Relaxed structures: PdNiF6

Films of PdNiF6 with (11-20) faces were cut to different thicknesses. Each has the bulk's composition, and bare surfaces. The in-plane lattice was held at the bulk's, and all atoms relaxed.

PdNiF6 (R-3), spin-polarized, relaxed in HSE06:
{"group": "R-3", "cell": {"a": 5.019, "c": 13.488}, "sites": [["F", "18f", 0.0107, 0.6392, 0.2482], ["Ni", "3a", 0, 0, 0], ["Pd", "3b", 0, 0, 0.5]]}

PdNiF6 (R-3), spin-polarized, relaxed in PBEsol:
{"group": "R-3", "cell": {"a": 4.912, "c": 13.426}, "sites": [["F", "18f", 0.0014, 0.6448, 0.7493], ["Ni", "3a", 0, 0, 0], ["Pd", "3b", 0, 0, 0.5]]}

PdNiF6 (R-3), spin-polarized, relaxed in r2SCAN+rVV10:
{"group": "R-3", "cell": {"a": 4.818, "c": 13.487}, "sites": [["F", "18f", 0.003, 0.6587, 0.2498], ["Ni", "3a", 0, 0, 0], ["Pd", "3b", 0, 0, 0.5]]}

The (11-20) surface of PdNiF6 (R-3), 4.9 Å film, spin-polarized, relaxed in HSE06:
16
Lattice="7.3357 0.0613 0 -0.5091 5.3248 0 0 0 17.214" pbc="T T F"
F 6.981 3.57 5.558
F 6.496 1.16 6.486
F 1.517 2.275 6.994
Pd 6.983 2.779 7.214
F 5.114 3.236 7.395
Ni 3.318 2.574 7.683
F 0.172 4.427 8.043
F 3.735 0.794 8.193
F 7.014 1.96 9.021
F 2.732 3.591 9.17
Ni 0.096 0.119 9.531
F 5.126 4.843 9.818
Pd 3.257 5.3 10
F 1.896 0.418 10.22
F 4.253 1.594 10.728
F 3.258 4.509 11.656

The (11-20) surface of PdNiF6 (R-3), 4.9 Å film, spin-polarized, relaxed in PBEsol:
16
Lattice="7.2247 -0.0002 0 -0.5456 5.2699 0 0 0 17.214" pbc="T T F"
F 6.809 3.492 5.554
F 6.338 1.05 6.565
F 1.527 2.272 6.971
Pd 6.841 2.712 7.237
F 4.935 3.192 7.413
Ni 3.23 2.494 7.742
F 0.198 4.458 8
F 3.659 0.721 8.149
F 6.905 1.914 9.065
F 2.596 3.446 9.214
Ni 0.109 0.141 9.472
F 5.084 4.713 9.801
Pd 3.178 5.193 9.977
F 1.813 0.362 10.242
F 4.227 1.585 10.649
F 3.209 4.413 11.66

The (11-20) surface of PdNiF6 (R-3), 4.9 Å film, spin-polarized, relaxed in r2SCAN:
16
Lattice="7.2175 -0.0377 0 -0.5724 5.2806 0 0 0 17.214" pbc="T T F"
F 6.768 3.412 5.555
F 6.267 1.008 6.627
F 1.468 2.205 6.982
Pd 6.816 2.672 7.252
F 4.945 3.193 7.46
Ni 3.205 2.486 7.728
F 0.189 4.461 7.991
F 3.627 0.688 8.126
F 6.913 1.896 9.088
F 2.561 3.441 9.223
Ni 0.118 0.136 9.486
F 5.023 4.672 9.754
Pd 3.152 5.192 9.962
F 1.855 0.416 10.232
F 4.274 1.576 10.587
F 3.2 4.452 11.659

The (11-20) surface of PdNiF6 (R-3), 4.9 Å film, spin-polarized, relaxed in r2SCAN+rVV10:
16
Lattice="7.1521 -0.0839 0 -0.6011 5.2524 0 0 0 17.214" pbc="T T F"
F 6.677 3.322 5.56
F 6.156 0.94 6.689
F 1.43 2.149 6.991
Pd 6.732 2.612 7.269
F 4.878 3.168 7.48
Ni 3.152 2.444 7.749
F 0.193 4.453 7.97
F 3.582 0.639 8.103
F 6.845 1.862 9.11
F 2.481 3.384 9.244
Ni 0.124 0.14 9.465
F 4.948 4.585 9.734
Pd 3.094 5.141 9.945
F 1.845 0.436 10.223
F 4.271 1.561 10.525
F 3.15 4.43 11.654

The (11-20) surface of PdNiF6 (R-3), 7.4 Å film, spin-polarized, relaxed in HSE06:
24
Lattice="7.3357 0.0613 0 -0.5091 5.3248 0 0 0 19.6701" pbc="T T F"
F 0.428 2.741 6.129
F 5.349 1.502 6.756
F 5.265 3.935 6.764
Pd 6.573 2.757 7.546
Ni 3.932 2.685 7.62
F 3.033 1.182 8.45
F 0.342 1.417 8.426
F 0.176 4.098 8.418
F 2.806 3.959 8.578
F 5.293 2.723 9.003
F 5.444 0.058 9.173
Ni 0 0 9.835
Pd 3.668 0.031 9.835
F 1.383 5.328 10.497
F 1.534 2.663 10.667
F 4.02 1.427 11.093
F 6.484 3.969 11.244
F 3.793 4.204 11.221
F 6.651 1.288 11.252
Pd 0.253 2.629 12.124
Ni 2.895 2.702 12.05
F 1.562 1.451 12.907
F 1.477 3.884 12.914
F 6.398 2.645 13.541

The (11-20) surface of PdNiF6 (R-3), 7.4 Å film, spin-polarized, relaxed in PBEsol:
24
Lattice="7.2247 -0.0002 0 -0.5456 5.2699 0 0 0 19.6701" pbc="T T F"
F 0.427 2.711 6.162
F 5.198 1.395 6.783
F 5.106 3.844 6.791
Ni 3.836 2.6 7.648
Pd 6.445 2.66 7.587
F 2.933 1.131 8.38
F 0.364 1.394 8.493
F 2.718 3.838 8.511
F 0.159 4.088 8.467
F 5.144 2.61 9.053
F 4.896 5.246 9.149
Ni 0 0 9.835
Pd 3.612 0 9.835
F 1.784 0.024 10.521
F 1.535 2.66 10.618
F 6.52 1.182 11.203
F 3.962 1.432 11.159
F 6.315 3.876 11.177
F 3.746 4.138 11.29
Ni 2.843 2.67 12.023
Pd 0.235 2.61 12.083
F 1.573 1.426 12.879
F 1.481 3.875 12.887
F 6.252 2.559 13.508

The (11-20) surface of PdNiF6 (R-3), 7.4 Å film, spin-polarized, relaxed in r2SCAN:
24
Lattice="7.2175 -0.0377 0 -0.5724 5.2806 0 0 0 19.6701" pbc="T T F"
F 0.444 2.728 6.16
F 5.198 1.377 6.772
F 5.116 3.831 6.776
Ni 3.811 2.588 7.631
Pd 6.441 2.644 7.573
F 2.917 1.096 8.405
F 0.357 1.414 8.477
F 0.156 4.106 8.451
F 2.69 3.827 8.561
F 5.14 2.605 9.037
F 4.834 5.246 9.126
Ni 0 0 9.835
Pd 3.609 -0.019 9.835
F 1.812 -0.003 10.544
F 1.505 2.638 10.633
F 3.955 1.416 11.109
F 6.489 1.137 11.219
F 6.288 3.829 11.193
F 3.729 4.147 11.265
Ni 2.835 2.655 12.039
Pd 0.204 2.599 12.098
F 1.529 1.412 12.894
F 1.448 3.866 12.898
F 6.201 2.515 13.51

The (11-20) surface of PdNiF6 (R-3), 7.4 Å film, spin-polarized, relaxed in r2SCAN+rVV10:
24
Lattice="7.1521 -0.0839 0 -0.6011 5.2524 0 0 0 19.6701" pbc="T T F"
F 0.452 2.721 6.174
F 5.133 1.324 6.778
F 5.055 3.782 6.776
Ni 3.749 2.541 7.628
Pd 6.374 2.592 7.579
F 2.862 1.05 8.402
F 0.356 1.422 8.49
F 0.146 4.105 8.452
F 2.634 3.767 8.571
F 5.074 2.555 9.039
F 4.759 5.185 9.101
Ni 0 0 9.835
Pd 3.576 -0.042 9.835
F 1.792 -0.017 10.569
F 1.477 2.613 10.631
F 3.917 1.401 11.099
F 6.405 1.063 11.219
F 6.195 3.747 11.18
F 3.688 4.119 11.268
Ni 2.802 2.628 12.042
Pd 0.176 2.576 12.091
F 1.496 1.387 12.894
F 1.418 3.844 12.892
F 6.099 2.448 13.496

The (11-20) surface of PdNiF6 (R-3), 9.8 Å film, spin-polarized, relaxed in HSE06:
32
Lattice="7.3357 0.0613 0 -0.5091 5.3248 0 0 0 22.1262" pbc="T T F"
F 6.566 3.671 5.7
F 6.727 1.16 6.332
F 1.58 2.675 6.646
Pd 7.052 2.744 7.216
Ni 3.298 2.616 7.493
F 5.195 2.781 7.772
F 3.107 0.848 8.214
F 0.082 4.358 8.166
F 0.275 1.728 8.841
F 2.795 3.647 9.03
F 4.921 5.315 9.154
Ni 0.016 0.02 9.745
Pd 3.155 5.335 9.857
F 1.882 0.039 10.513
F 3.991 1.687 10.674
F 6.503 3.64 10.714
F 3.737 4.439 11.412
F 6.758 1.067 11.452
F 1.531 2.654 11.614
Pd -0.251 2.683 12.269
Ni 3.397 2.673 12.382
F 5.319 2.764 12.973
F 0.109 4.371 13.096
F 3.138 0.965 13.286
F 0.306 1.845 13.913
F 2.823 3.66 13.961
F 5.045 5.298 14.354
Ni 0.115 0.078 14.633
Pd 3.188 5.335 14.91
F 1.833 0.018 15.48
F 4.022 1.595 15.795
F 3.674 4.409 16.426

The (11-20) surface of PdNiF6 (R-3), 9.8 Å film, spin-polarized, relaxed in PBEsol:
32
Lattice="7.2247 -0.0002 0 -0.5456 5.2699 0 0 0 22.1262" pbc="T T F"
F 6.335 3.578 5.824
F 6.547 1.036 6.47
F 1.552 2.646 6.69
Pd 6.904 2.647 7.334
Ni 3.222 2.55 7.548
F 5.056 2.708 7.986
F 3.04 0.806 8.183
F 0.084 4.362 8.238
F 0.334 1.698 8.946
F 2.679 3.524 9.05
F 4.88 5.253 9.142
Ni 0.012 0.011 9.8
Pd 3.074 5.253 9.881
F 1.789 0.015 10.554
F 6.34 3.57 10.642
F 3.943 1.713 10.722
F 6.621 0.921 11.405
F 3.679 4.334 11.484
F 1.55 2.62 11.572
Pd 6.944 2.651 12.245
Ni 3.327 2.624 12.327
F 5.138 2.651 12.984
F 0.115 4.381 13.076
F 3.006 0.937 13.18
F 0.3 1.829 13.943
F 2.71 3.543 13.889
F 4.963 5.196 14.141
Ni 0.118 0.084 14.578
Pd 3.115 5.257 14.792
F 1.242 5.259 15.436
F 4.017 1.598 15.657
F 3.684 4.327 16.302

The (11-20) surface of PdNiF6 (R-3), 9.8 Å film, spin-polarized, relaxed in r2SCAN:
32
Lattice="7.2175 -0.0377 0 -0.5724 5.2806 0 0 0 22.1262" pbc="T T F"
F 6.279 3.509 5.842
F 6.527 0.982 6.522
F 1.533 2.643 6.685
Pd 6.893 2.609 7.352
Ni 3.217 2.548 7.558
F 5.062 2.652 8.028
F 3.011 0.782 8.212
F 0.081 4.366 8.234
F 0.353 1.719 8.963
F 2.656 3.521 9.084
F 4.823 5.222 9.128
Ni 0.02 0.011 9.802
Pd 3.044 5.247 9.886
F 1.816 0.005 10.589
F 3.953 1.688 10.687
F 6.296 3.511 10.658
F 6.587 0.895 11.439
F 1.507 2.616 11.537
F 3.672 4.353 11.468
Pd 6.924 2.617 12.241
Ni 3.303 2.61 12.324
F 5.144 2.642 12.998
F 0.094 4.381 13.042
F 2.97 0.903 13.163
F 0.311 1.839 13.914
F 2.669 3.536 13.892
F 4.905 5.212 14.098
Ni 0.105 0.074 14.568
Pd 3.074 5.255 14.774
F 1.217 5.259 15.441
F 4.013 1.601 15.604
F 3.689 4.356 16.284

The (11-20) surface of PdNiF6 (R-3), 9.8 Å film, spin-polarized, relaxed in r2SCAN+rVV10:
32
Lattice="7.1521 -0.0839 0 -0.6011 5.2524 0 0 0 22.1262" pbc="T T F"
F 6.143 3.423 5.909
F 6.431 0.905 6.607
F 1.504 2.621 6.703
Pd 6.814 2.544 7.408
Ni 3.18 2.515 7.587
F 5.006 2.587 8.126
F 2.964 0.745 8.224
F 0.081 4.354 8.257
F 0.38 1.721 9.007
F 2.595 3.467 9.116
F 4.751 5.16 9.114
Ni 0.023 0.009 9.821
Pd 2.986 5.199 9.896
F 1.802 -0.007 10.628
F 6.192 3.43 10.648
F 3.931 1.673 10.678
F 6.497 0.827 11.448
F 1.474 2.592 11.499
F 3.635 4.323 11.478
Pd 6.84 2.554 12.23
Ni 3.253 2.575 12.305
F 5.075 2.592 13.012
F 0.079 4.369 13.01
F 2.895 0.864 13.119
F 0.312 1.839 13.902
F 2.593 3.483 13.869
F 4.82 5.166 14.001
Ni 0.095 0.069 14.539
Pd 3.012 5.209 14.719
F 1.17 5.216 15.423
F 3.996 1.595 15.519
F 3.683 4.33 16.217

The (11-20) surface of PdNiF6 (R-3), 12.3 Å film, spin-polarized, relaxed in HSE06:
40
Lattice="7.3357 0.0613 0 -0.5091 5.3248 0 0 0 24.5824" pbc="T T F"
F 6.554 3.676 5.689
F 6.727 1.163 6.302
F 1.577 2.683 6.623
Pd 7.048 2.742 7.199
Ni 3.297 2.618 7.46
F 5.19 2.767 7.754
F 3.101 0.844 8.174
F 0.075 4.348 8.16
F 0.278 1.719 8.813
F 2.79 3.647 9.003
F 4.912 5.307 9.109
Ni 0.006 0.015 9.74
Pd 3.15 5.338 9.815
F 1.887 0.054 10.489
F 3.987 1.7 10.622
F 6.488 3.682 10.756
F 6.749 1.075 11.395
F 3.732 4.453 11.384
F 1.538 2.684 11.633
Pd -0.255 2.662 12.291
Ni 3.413 2.693 12.291
F 5.289 2.702 12.95
F 3.094 0.933 13.199
F 0.077 4.311 13.187
F 0.339 1.704 13.827
F 2.839 3.686 13.96
F 4.94 5.332 14.093
Pd 3.676 0.048 14.768
Ni 6.821 5.371 14.842
F 1.915 0.079 15.474
F 4.037 1.739 15.579
F 6.549 3.667 15.77
F 6.751 1.038 16.423
F 3.725 4.542 16.408
F 1.637 2.619 16.828
Ni 3.53 2.768 17.122
Pd -0.222 2.644 17.384
F 5.25 2.703 17.959
F 0.099 4.223 18.28
F 0.272 1.71 18.894

The (11-20) surface of PdNiF6 (R-3), 12.3 Å film, spin-polarized, relaxed in PBEsol:
40
Lattice="7.2247 -0.0002 0 -0.5456 5.2699 0 0 0 24.5824" pbc="T T F"
F 6.33 3.578 5.831
F 6.553 1.038 6.47
F 1.555 2.654 6.692
Pd 6.907 2.648 7.34
Ni 3.226 2.555 7.545
F 5.058 2.699 7.991
F 3.042 0.807 8.176
F 0.083 4.359 8.249
F 0.337 1.701 8.949
F 2.677 3.527 9.048
F 4.889 5.243 9.138
Ni 0.01 0.01 9.812
Pd 3.073 5.255 9.866
F 1.787 0.028 10.55
F 3.949 1.718 10.692
F 6.332 3.589 10.703
F 6.614 0.929 11.401
F 3.682 4.345 11.471
F 1.546 2.647 11.587
Pd -0.273 2.635 12.291
Ni 3.34 2.635 12.291
F 5.134 2.623 12.995
F 2.997 0.925 13.111
F 0.065 4.341 13.182
F 0.347 1.68 13.879
F 2.73 3.552 13.89
F 4.892 5.242 14.032
Pd 3.606 0.015 14.716
Ni 6.669 5.26 14.77
F 1.79 0.027 15.444
F 4.002 1.743 15.534
F 6.342 3.569 15.633
F 6.596 0.911 16.334
F 3.637 4.463 16.406
F 1.621 2.571 16.591
Ni 3.453 2.715 17.038
Pd -0.227 2.622 17.243
F 5.124 2.615 17.89
F 0.126 4.232 18.112
F 0.349 1.691 18.751

The (11-20) surface of PdNiF6 (R-3), 12.3 Å film, spin-polarized, relaxed in r2SCAN:
40
Lattice="7.2175 -0.0377 0 -0.5724 5.2806 0 0 0 24.5824" pbc="T T F"
F 6.275 3.512 5.857
F 6.533 0.984 6.528
F 1.536 2.65 6.694
Pd 6.896 2.61 7.364
Ni 3.222 2.551 7.559
F 5.063 2.643 8.04
F 3.012 0.781 8.209
F 0.08 4.362 8.255
F 0.357 1.718 8.971
F 2.655 3.522 9.088
F 4.824 5.213 9.124
Ni 0.016 0.011 9.823
Pd 3.042 5.249 9.877
F 1.82 0.018 10.596
F 3.956 1.694 10.667
F 6.287 3.537 10.722
F 6.583 0.902 11.433
F 3.671 4.364 11.467
F 1.511 2.64 11.571
Pd -0.286 2.64 12.291
Ni 3.323 2.621 12.291
F 5.134 2.603 13.011
F 2.974 0.879 13.116
F 0.063 4.341 13.15
F 0.359 1.706 13.86
F 2.69 3.549 13.915
F 4.825 5.225 13.987
Pd 3.603 -0.006 14.705
Ni 6.629 5.232 14.759
F 1.821 0.03 15.458
F 3.99 1.72 15.494
F 6.288 3.524 15.612
F 6.565 0.881 16.327
F 3.633 4.462 16.373
F 1.582 2.6 16.543
Ni 3.423 2.692 17.023
Pd -0.25 2.633 17.218
F 5.109 2.593 17.889
F 0.112 4.258 18.055
F 0.37 1.731 18.725

The (11-20) surface of PdNiF6 (R-3), 12.3 Å film, spin-polarized, relaxed in r2SCAN+rVV10:
40
Lattice="7.1521 -0.0839 0 -0.6011 5.2524 0 0 0 24.5824" pbc="T T F"
F 6.133 3.423 5.94
F 6.432 0.906 6.631
F 1.502 2.627 6.728
Pd 6.812 2.544 7.437
Ni 3.181 2.517 7.606
F 2.96 0.743 8.238
F 5.003 2.578 8.154
F 0.077 4.35 8.292
F 0.38 1.722 9.032
F 2.59 3.468 9.137
F 4.749 5.15 9.126
Ni 0.016 0.009 9.857
Pd 2.982 5.198 9.904
F 1.803 0.004 10.651
F 3.933 1.677 10.675
F 6.181 3.454 10.722
F 6.493 0.833 11.46
F 1.482 2.614 11.544
F 3.634 4.33 11.491
Pd -0.301 2.626 12.291
Ni 3.275 2.584 12.291
F 5.069 2.555 13.038
F 2.917 0.838 13.091
F 0.058 4.336 13.122
F 0.37 1.714 13.86
F 2.618 3.492 13.908
F 4.748 5.165 13.931
Pd 3.569 -0.03 14.678
Ni 6.535 5.16 14.726
F 3.961 1.701 15.445
F 1.802 0.018 15.456
F 6.17 3.447 15.55
F 6.474 0.818 16.291
F 3.591 4.426 16.345
F 1.548 2.59 16.428
Ni 3.37 2.652 16.977
Pd -0.261 2.625 17.146
F 5.048 2.541 17.854
F 0.118 4.262 17.952
F 0.418 1.745 18.642
